Relaxed point defects in CdZn4S5 (Cmc21)

Each is one defect in a periodic cell, named by the atoms that it adds and removes. Nearby atoms may have rearranged, and its site needn't be the most stable one. Unless it was free, the lattice is the bulk crystal's, which may come from another functional.

One S vacancy (Cd8S39Zn32), relaxed in r2SCAN:
79
Lattice="-9.7172 -3.3522 -6.3318 9.7172 3.3522 -6.3318 9.7172 -10.0567 -12.6635" pbc="T T T"
Zn 11.622 -8.74 -22.307
Zn 7.279 -9.111 -22.042
S 11.78 -8.932 -19.937
S 2.039 -12.274 -19.752
S 3.897 -8.957 -19.817
S 7.622 -8.959 -19.811
Zn 3.951 -11.17 -19.013
Zn 5.754 -7.797 -18.966
Cd 9.746 -7.813 -18.952
Zn 13.64 -7.816 -19.026
S 3.925 -11.118 -16.661
S 7.646 -4.436 -16.687
S 11.766 -4.428 -16.695
S 2.076 -7.832 -16.637
S 5.873 -7.78 -16.611
S 13.588 -7.794 -16.648
S 3.875 -4.446 -16.639
S 9.72 -7.989 -16.462
Cd 0.117 -9.486 -16.018
Zn 3.97 -8.909 -15.847
Zn 11.724 -8.935 -15.756
Zn 2.012 -5.655 -15.825
Zn 5.782 -5.562 -15.832
Zn 13.589 -5.579 -15.841
Zn 7.729 -8.929 -15.703
Cd 9.705 -5.567 -15.735
S -3.894 -8.956 -13.467
S 3.922 -8.962 -13.486
S 0.013 -8.809 -13.485
S -2.103 -5.642 -13.497
S 2.112 -5.635 -13.489
S 5.843 -5.598 -13.474
S 7.617 -2.307 -13.487
S 11.832 -2.288 -13.502
S 3.875 -2.248 -13.478
S 7.772 -8.882 -13.349
S -0.005 -2.058 -13.3
S 9.738 -5.509 -13.227
Zn -1.98 -7.834 -12.705
Zn 2.008 -7.834 -12.718
Zn 5.811 -7.816 -12.698
Cd 0.002 -4.513 -12.673
Zn 3.956 -4.46 -12.667
Cd 9.723 -1.173 -12.671
Zn 2.021 -1.065 -12.666
Zn 5.774 -1.129 -12.664
Zn 7.731 -4.48 -12.611
Zn 11.734 -4.456 -12.633
Cd 9.853 -7.848 -11.973
S 5.753 -7.742 -10.324
S -3.882 -4.452 -10.312
S 7.734 -4.548 -10.28
S 3.883 -4.392 -10.308
S -2.101 -1.074 -10.331
S 5.859 -1.115 -10.309
S 2.064 -0.948 -10.326
S 0.004 -4.612 -10.132
S 9.722 -1.292 -10.139
Zn -5.781 -5.589 -9.505
Zn -2.013 -5.623 -9.493
Zn 2.035 -5.606 -9.508
Zn 5.785 -5.518 -9.487
Zn -3.972 -2.26 -9.502
Zn 7.731 -2.345 -9.502
Cd 0.029 -2.173 -9.468
Zn 3.921 -2.166 -9.505
Zn 5.773 1.094 -9.494
S -3.879 -2.265 -7.145
S 3.87 -2.235 -7.148
S 5.829 1.102 -7.137
S -0.008 -2.052 -6.942
Zn 7.69 2.308 -6.362
Zn 3.941 -4.449 -6.33
Zn -2.036 -1.09 -6.285
Zn 5.775 -1.116 -6.34
Zn 2.017 -1.037 -6.348
S 2.109 -1.034 -4
S -2.11 -1.038 -3.949
Cd 0.009 -2.193 -3.175
